Relaxed structures: Pm-3m VIr3(100) on P4/mbm Mo3B2(100)

5 cells of VIr3(100) on 4 of Mo3B2(100), with [02-1] along [01-2]; the film is strained by +4.6% and +0.0% in the plane and −1.4% along its normal. The learned potential PET-MAD placed the film on the substrate, for up to three pairs of terminations. DFT then relaxed up to 6 Å on each side of the interface, with the rest of the substrate held and the rest of the film rigid, and the same atoms of each slab alone.

The interface (32 B, 60 Ir, 48 Mo and 20 V atoms), relaxed in r2SCAN+rVV10:
160
Lattice="6.2842 6.0104 0 -6.2842 6.0104 0 0 0 40.32" pbc="T T F"
Mo -0.004 0.13 7.356
Mo -3.146 6.141 7.356
Mo -0.004 6.141 7.356
Mo 3.138 6.141 7.356
B -0.004 2.267 8.05
B -3.146 8.277 8.05
B -0.004 8.277 8.05
B 3.139 8.277 8.05
Mo -1.569 4.006 8.377
Mo 1.573 4.006 8.377
Mo -1.569 10.017 8.377
Mo 1.573 10.017 8.377
Mo -4.714 6.992 9.206
Mo -1.572 6.992 9.206
Mo 1.57 6.992 9.206
Mo 4.712 6.992 9.206
B -3.144 5.27 9.549
B -0.001 5.27 9.549
B 3.141 5.27 9.549
B -0.001 11.28 9.549
Mo -0.002 2.999 10.277
Mo -3.144 9.009 10.277
Mo -0.002 9.009 10.277
Mo 3.14 9.009 10.277
B 0 0.673 10.971
B -3.142 6.684 10.971
B 0 6.684 10.971
B 3.142 6.684 10.971
Mo -4.714 4.98 11.312
Mo -1.571 4.98 11.312
Mo 1.571 4.98 11.312
Mo 4.713 4.98 11.312
Mo -1.571 1.969 12.24
Mo 1.571 1.969 12.24
Mo -1.571 7.979 12.24
Mo 1.571 7.979 12.24
B -3.142 3.682 12.596
B 0 3.682 12.596
B 3.142 3.682 12.596
B 0 9.692 12.596
Mo 0 0 13.273
Mo -3.142 6.01 13.273
Mo 0 6.01 13.273
Mo 3.142 6.01 13.273
B -0.003 2.331 13.938
B -0.003 8.348 13.934
B -3.149 8.349 13.958
B 3.146 8.355 13.951
Mo -1.575 4.064 14.332
Mo 1.567 4.059 14.337
Mo -1.578 10.063 14.324
Mo 1.575 10.059 14.318
Mo -4.717 7.037 15.207
Mo 4.708 7.045 15.212
Mo -1.579 7.063 15.205
Mo 1.569 7.063 15.197
B -3.117 5.337 15.647
B 0.01 5.346 15.648
B 3.124 5.341 15.644
B 0.005 11.349 15.624
Mo -0.02 3.008 16.234
Mo 0.002 9.02 16.241
Mo -3.111 3.002 16.311
Mo 3.094 3.028 16.298
B -0.008 6.681 16.92
B 3.124 6.695 16.908
B -0.023 0.639 16.951
B -3.149 6.677 16.96
Mo -4.689 5.023 17.327
Mo -1.532 5.042 17.412
Mo 4.701 5 17.363
Mo 1.577 5.069 17.444
Mo 1.511 1.891 18.077
Mo -1.577 7.957 18.067
Mo 1.518 7.97 18.138
Mo -1.611 1.784 18.162
B 0.014 3.579 18.387
B 0.018 9.745 18.431
B -3.135 3.642 18.63
B 3.173 3.734 18.68
V -0.074 0.076 19.393
V -2.898 5.869 19.499
Ir -0.16 6.362 19.732
Ir 3.706 5.597 19.832
Ir -1.348 3.749 19.927
Ir 1.476 10.207 19.951
V 1.337 4.274 20.078
Ir -3.514 8.132 20.16
V -1.17 9.239 20.193
V 2.764 7.969 20.291
Ir 4.705 7.423 21.675
Ir 1.966 6.146 21.836
Ir -4.225 6.17 21.827
Ir 0.751 8.54 21.83
Ir -0.459 11.045 21.839
Ir 0.796 2.622 21.894
Ir -1.679 7.375 21.873
Ir -3.029 3.784 21.973
Ir 3.321 3.868 21.951
Ir -0.46 5.002 22.008
V 0.138 0.774 23.749
Ir -1.096 3.153 23.724
V 1.32 4.363 23.725
V -2.411 5.627 23.73
Ir 3.967 5.706 23.677
Ir -3.61 7.987 23.705
V 2.683 8.006 23.737
V -1.106 9.179 23.721
Ir 1.327 10.408 23.702
Ir 0.165 6.821 23.758
Ir 0.774 2.594 25.587
Ir -2.997 3.796 25.587
Ir 3.287 3.799 25.587
Ir -0.484 5.001 25.587
Ir -4.254 6.203 25.587
Ir 2.03 6.2 25.587
Ir -1.74 7.403 25.587
Ir 4.544 7.405 25.587
Ir 0.773 8.608 25.587
Ir -0.483 11.009 25.587
V 0.145 0.792 27.461
Ir -1.111 3.198 27.46
V 1.402 4.398 27.461
V -2.369 5.601 27.461
Ir 3.916 5.602 27.46
Ir 0.146 6.804 27.46
Ir -3.625 8.006 27.46
V 2.658 8.005 27.461
V -1.112 9.207 27.461
Ir 1.403 10.41 27.46
Ir 0.772 2.596 29.292
Ir -2.998 3.798 29.292
Ir 3.286 3.799 29.303
Ir -0.484 5.001 29.303
Ir -4.255 6.203 29.303
Ir 2.029 6.203 29.292
Ir -1.741 7.405 29.292
Ir 4.543 7.405 29.303
Ir 0.773 8.607 29.303
Ir -0.485 11.011 29.292
Ir -1.119 3.196 31.205
Ir 3.909 5.6 31.205
Ir 0.138 6.802 31.205
Ir -3.632 8.004 31.205
Ir 1.395 10.409 31.205
V 0.164 0.795 31.305
V 1.421 4.401 31.305
V -2.349 5.603 31.305
V 2.678 8.008 31.305
V -1.093 9.21 31.305
Ir 0.778 2.602 32.939
Ir -2.993 3.804 32.939
Ir 2.034 6.208 32.939
Ir -1.736 7.41 32.939
Ir -0.479 11.016 32.939
Ir 3.298 3.794 32.969
Ir -0.473 4.996 32.969
Ir -4.243 6.198 32.969
Ir 4.555 7.4 32.969
Ir 0.784 8.602 32.969

The strained slab of Pm-3m VIr3(100) alone (60 Ir and 20 V atoms), relaxed in r2SCAN+rVV10:
80
Lattice="6.2842 6.0104 0 -6.2842 6.0104 0 0 0 26.88" pbc="T T F"
Ir -1.103 3.188 7.021
Ir 3.925 5.592 7.022
Ir 0.155 6.794 7.022
Ir -3.615 7.996 7.021
Ir 1.412 10.401 7.022
V 0.101 0.781 7.085
V 1.357 4.389 7.085
V -2.415 5.59 7.085
V 2.613 7.994 7.085
V -1.157 9.196 7.085
Ir 0.766 2.586 8.8
Ir -3.005 3.788 8.8
Ir 3.271 3.791 8.794
Ir -0.5 4.993 8.794
Ir -4.271 6.196 8.795
Ir 2.023 6.192 8.8
Ir -1.748 7.394 8.8
Ir 4.528 7.398 8.794
Ir 0.757 8.6 8.794
Ir -0.491 11 8.8
Ir -1.124 3.188 10.705
Ir 3.903 5.593 10.705
Ir 0.132 6.795 10.705
Ir -3.638 7.997 10.705
Ir 1.389 10.401 10.705
V 0.127 0.782 10.752
V 1.384 4.388 10.752
V -2.387 5.59 10.753
V 2.641 7.994 10.752
V -1.13 9.196 10.752
Ir 0.76 2.585 12.555
Ir -3.011 3.787 12.555
Ir 3.273 3.79 12.556
Ir -0.497 4.992 12.556
Ir -4.268 6.194 12.556
Ir 2.017 6.191 12.555
Ir -1.754 7.393 12.555
Ir 4.53 7.396 12.556
Ir 0.76 8.598 12.556
Ir -0.497 10.999 12.555
V 0.131 0.783 14.429
Ir -1.125 3.188 14.429
V 1.388 4.389 14.429
V -2.383 5.591 14.429
Ir 3.903 5.593 14.429
Ir 0.132 6.795 14.429
Ir -3.638 7.997 14.429
V 2.645 7.995 14.429
V -1.126 9.197 14.429
Ir 1.389 10.401 14.429
Ir 0.759 2.587 16.261
Ir -3.012 3.789 16.261
Ir 3.273 3.789 16.272
Ir -0.498 4.992 16.272
Ir -4.268 6.194 16.272
Ir 2.015 6.193 16.261
Ir -1.755 7.395 16.261
Ir 4.53 7.396 16.272
Ir 0.759 8.598 16.272
Ir -0.498 11.002 16.261
Ir -1.132 3.187 18.173
Ir 3.895 5.591 18.173
Ir 0.125 6.793 18.173
Ir -3.646 7.995 18.173
Ir 1.381 10.399 18.173
V 0.151 0.786 18.274
V 1.407 4.392 18.274
V -2.363 5.594 18.274
V 2.664 7.998 18.274
V -1.106 9.2 18.274
Ir 0.764 2.592 19.908
Ir -3.007 3.794 19.908
Ir 3.284 3.785 19.938
Ir -0.487 4.987 19.938
Ir -4.257 6.189 19.938
Ir 2.021 6.199 19.908
Ir -1.75 7.401 19.908
Ir 4.541 7.391 19.938
Ir 0.77 8.593 19.938
Ir -0.493 11.007 19.908

The interface (32 B, 60 Ir, 48 Mo and 20 V atoms), relaxed in r2SCAN+rVV10:
160
Lattice="6.2842 6.0104 0 -6.2842 6.0104 0 0 0 40.32" pbc="T T F"
Mo -4.713 6.934 7.449
Mo -1.57 6.934 7.449
Mo 1.572 6.934 7.449
Mo 4.714 6.934 7.449
B -3.142 5.398 7.796
B 0 5.398 7.796
B 3.142 5.398 7.796
B 0 11.408 7.796
Mo -3.139 3.009 8.205
Mo 0.003 3.009 8.205
Mo 3.145 3.009 8.205
Mo 0.003 9.02 8.205
B 0.001 0.691 9.026
B -3.142 6.701 9.026
B 0.001 6.701 9.026
B 3.143 6.701 9.026
Mo -4.713 4.936 9.381
Mo -1.571 4.936 9.381
Mo 1.571 4.936 9.381
Mo 4.713 4.936 9.381
Mo -1.572 1.992 10.204
Mo 1.571 1.992 10.204
Mo -1.572 8.002 10.204
Mo 1.571 8.002 10.204
B -3.143 3.67 10.611
B -0.001 3.67 10.611
B 3.141 3.67 10.611
B -0.001 9.68 10.611
Mo -3.142 6.007 11.319
Mo 0 6.007 11.319
Mo 3.143 6.007 11.319
Mo 0 12.018 11.319
B 0 2.329 11.947
B -3.142 8.339 11.947
B 0 8.339 11.947
B 3.142 8.339 11.947
Mo -1.571 4.043 12.331
Mo 1.571 4.043 12.331
Mo -1.571 10.054 12.331
Mo 1.571 10.054 12.331
Mo -4.706 7.068 13.224
Mo -1.574 7.064 13.216
Mo 1.575 7.06 13.218
Mo 4.715 7.051 13.202
B -3.148 5.325 13.641
B -0.004 5.335 13.646
B 3.145 5.327 13.644
B 0.005 11.34 13.648
Mo -0.009 2.998 14.269
Mo -3.134 9.019 14.288
Mo 0.003 9.008 14.278
Mo 3.134 9.01 14.272
B 0.003 0.658 14.974
B 3.151 6.644 14.964
B -3.136 6.671 14.969
B 0.003 6.677 14.991
Mo -4.704 5.01 15.354
Mo -1.586 5.011 15.35
Mo 1.559 5 15.358
Mo 4.724 5.002 15.376
Mo -1.582 1.885 16.144
Mo 1.595 1.935 16.178
Mo -1.59 7.918 16.185
Mo 1.625 7.885 16.183
B -3.164 3.677 16.516
B -0.043 3.673 16.474
B 0.049 9.678 16.486
B 3.125 3.688 16.566
Mo 3.195 6.004 17.525
Mo -3.173 6.111 17.512
Mo 0.028 0.164 17.641
Mo -0.017 6.134 17.566
B -0.021 2.378 17.769
B 0.062 8.39 17.768
Mo -1.594 3.912 18.046
B 3.124 8.334 17.955
B -3.19 8.409 17.955
Mo 1.427 4.04 18.075
Mo -1.469 9.942 18.061
Mo 1.56 10.024 18.082
V -2.132 7.296 19.713
Ir 4.194 7.425 19.654
Ir 0.34 8.403 19.834
V 0.483 2.391 19.937
Ir -4.51 6.139 19.877
Ir 3.042 3.717 19.967
Ir -0.58 5.071 20.006
V 1.769 6.175 20.003
V -3.198 3.753 20.1
V -0.691 11.077 20.089
Ir -1.277 3.121 21.718
Ir -2.569 5.584 21.738
Ir 3.677 5.581 21.706
Ir -3.822 7.934 21.749
Ir 2.428 7.947 21.713
Ir 1.153 10.339 21.704
Ir -0.087 0.752 21.835
Ir 1.196 4.353 21.798
Ir -1.308 9.138 21.795
Ir -0.034 6.77 21.88
Ir 3.09 3.758 23.631
Ir -0.719 4.931 23.645
Ir -4.465 6.148 23.631
Ir 4.305 7.372 23.627
V 0.539 2.543 23.664
V -3.22 3.759 23.687
V 1.788 6.151 23.672
V -1.99 7.356 23.668
Ir 0.596 8.589 23.651
V -0.722 10.936 23.652
Ir -0.076 0.744 25.5
Ir -1.333 3.151 25.501
Ir 1.181 4.351 25.5
Ir -2.589 5.553 25.5
Ir 3.695 5.556 25.501
Ir -0.076 6.758 25.501
Ir -3.847 7.96 25.501
Ir 2.438 7.957 25.5
Ir -1.333 9.159 25.5
Ir 1.181 10.364 25.501
V 0.552 2.549 27.374
V -3.218 3.751 27.374
Ir 3.067 3.752 27.374
Ir -0.703 4.954 27.374
Ir -4.474 6.156 27.374
V 1.809 6.155 27.374
V -1.961 7.357 27.374
Ir 4.324 7.358 27.374
Ir 0.553 8.56 27.374
V -0.705 10.963 27.374
Ir -0.077 0.746 29.206
Ir -1.333 3.151 29.217
Ir 1.18 4.353 29.206
Ir -2.591 5.555 29.206
Ir 3.694 5.555 29.217
Ir -0.077 6.757 29.217
Ir -3.847 7.959 29.217
Ir 2.437 7.959 29.206
Ir -1.334 9.161 29.206
Ir 1.18 10.364 29.217
Ir 3.06 3.75 31.118
Ir -0.711 4.952 31.118
Ir -4.481 6.154 31.118
Ir 4.316 7.356 31.118
Ir 0.546 8.559 31.118
V 0.572 2.551 31.219
V -3.199 3.754 31.219
V 1.829 6.158 31.219
V -1.942 7.36 31.219
V -0.685 10.966 31.219
Ir -0.072 0.752 32.853
Ir -1.322 3.146 32.883
Ir 1.185 4.358 32.853
Ir -2.586 5.56 32.853
Ir 3.705 5.55 32.883
Ir -0.065 6.752 32.883
Ir -3.836 7.955 32.883
Ir 2.442 7.964 32.853
Ir -1.329 9.166 32.853
Ir 1.192 10.359 32.883

The interface (32 B, 60 Ir, 48 Mo and 20 V atoms), relaxed in r2SCAN+rVV10:
160
Lattice="6.2842 6.0104 0 -6.2842 6.0104 0 0 0 40.32" pbc="T T F"
B 0.002 2.411 7.358
B -3.14 8.421 7.358
B 0.002 8.421 7.358
B 3.144 8.421 7.358
Mo -1.573 3.976 7.665
Mo 1.569 3.976 7.665
Mo -1.573 9.986 7.665
Mo 1.569 9.986 7.665
Mo -4.713 7.046 8.358
Mo -1.571 7.046 8.358
Mo 1.571 7.046 8.358
Mo 4.713 7.046 8.358
B -3.141 5.343 8.772
B 0.001 5.343 8.772
B 3.143 5.343 8.772
B 0.001 11.354 8.772
Mo -3.144 3.031 9.511
Mo -0.001 3.031 9.511
Mo 3.141 3.031 9.511
Mo -0.001 9.041 9.511
B 0 0.703 10.073
B -3.142 6.713 10.073
B 0 6.713 10.073
B 3.142 6.713 10.073
Mo -4.712 5.011 10.546
Mo -1.57 5.011 10.546
Mo 1.573 5.011 10.546
Mo 4.715 5.011 10.546
Mo -1.571 1.947 11.454
Mo 1.571 1.947 11.454
Mo -1.571 7.958 11.454
Mo 1.571 7.958 11.454
B -3.142 3.688 11.802
B 0 3.688 11.802
B 3.142 3.688 11.802
B 0 9.698 11.802
Mo 0 0 12.477
Mo -3.142 6.01 12.477
Mo 0 6.01 12.477
Mo 3.142 6.01 12.477
B -0.001 2.33 13.149
B -3.145 8.348 13.163
B 0.005 8.345 13.159
B 3.141 8.346 13.168
Mo -1.574 4.027 13.506
Mo 1.58 4.057 13.506
Mo 1.572 10.048 13.518
Mo -1.563 10.053 13.528
Mo -4.712 7.067 14.441
Mo -1.575 7.065 14.433
Mo 4.702 7.056 14.441
Mo 1.578 7.075 14.456
B -3.149 5.333 14.762
B 0.014 5.346 14.765
B 3.149 5.343 14.773
B -0.002 11.35 14.791
Mo 0.01 2.993 15.464
Mo -3.137 9.006 15.509
Mo 0.011 9.006 15.499
Mo 3.134 9.008 15.553
B -3.152 6.721 16.139
B 0.008 0.684 16.162
B 0.008 6.687 16.165
B 3.131 6.693 16.191
Mo -1.602 4.989 16.416
Mo 1.579 4.972 16.448
Mo -4.721 4.974 16.478
Mo 4.651 4.976 16.484
Mo -1.53 1.911 17.404
Mo -1.509 7.976 17.444
Mo 1.618 2.019 17.516
B -0.041 3.674 17.647
Mo 1.591 7.981 17.566
B 0.007 9.729 17.735
B 3.204 3.668 17.852
B -3.095 3.698 17.954
Mo -0.006 5.742 18.391
Mo -3.142 5.984 18.381
Mo -0.05 11.89 18.412
Mo 3.121 5.968 18.534
Ir 2.007 4.021 19.695
V -0.444 3.261 19.805
Ir 3.475 8.321 19.785
Ir -0.199 9.352 19.785
V -2.592 8.187 19.924
V -4.043 4.457 20.014
Ir 1.215 1.199 20.056
Ir -1.524 5.777 20.245
V 1.03 7.07 20.162
V 4.843 5.797 20.38
Ir 2.858 6.379 21.726
Ir -2.157 9.945 21.789
Ir 0.5 11.181 21.818
Ir -0.842 1.645 21.851
Ir -2.139 3.932 21.857
Ir 0.463 5.139 21.854
Ir -0.857 7.631 21.855
Ir 1.653 8.797 21.901
Ir 1.657 2.799 22.041
Ir -3.403 6.391 21.958
Ir 0.983 0.96 23.749
Ir 2.344 4.647 23.718
Ir -1.456 5.777 23.724
Ir 3.523 8.149 23.71
Ir -0.254 9.427 23.714
V -0.221 3.389 23.777
V -4.002 4.588 23.773
V 4.815 5.785 23.785
V 1.023 6.969 23.754
V -2.748 8.194 23.766
Ir -0.858 1.578 25.597
Ir 1.655 2.783 25.597
Ir -2.115 3.985 25.597
Ir 0.399 5.184 25.597
Ir -3.372 6.386 25.597
Ir 2.912 6.389 25.597
Ir -0.858 7.591 25.597
Ir 1.656 8.79 25.597
Ir -2.115 9.992 25.597
Ir 0.399 11.197 25.597
V -0.23 3.382 27.471
V -4.001 4.584 27.471
Ir 2.285 4.586 27.47
Ir -1.486 5.788 27.47
V 4.797 5.786 27.471
Ir -5.256 6.99 27.47
V 1.027 6.988 27.471
V -2.744 8.19 27.471
Ir 3.542 8.192 27.47
Ir -0.229 9.394 27.47
Ir -0.859 1.58 29.302
Ir 1.655 2.783 29.313
Ir -2.116 3.985 29.313
Ir 0.398 5.186 29.302
Ir -3.373 6.388 29.302
Ir 2.912 6.389 29.313
Ir -0.859 7.591 29.313
Ir 1.655 8.793 29.302
Ir -2.116 9.995 29.302
Ir 0.398 11.197 29.313
Ir 1.021 0.978 31.215
Ir 2.277 4.584 31.215
Ir -1.493 5.786 31.215
Ir 3.534 8.19 31.215
Ir -0.236 9.392 31.215
V -0.21 3.385 31.316
V -3.981 4.587 31.316
V 4.817 5.789 31.316
V 1.046 6.991 31.316
V -2.724 8.193 31.316
Ir -0.854 1.585 32.949
Ir 0.403 5.191 32.949
Ir -3.368 6.394 32.949
Ir 1.66 8.798 32.949
Ir -2.111 10 32.949
Ir 1.666 2.778 32.979
Ir -2.104 3.98 32.979
Ir 2.923 6.384 32.979
Ir -0.848 7.586 32.979
Ir 0.409 11.192 32.979
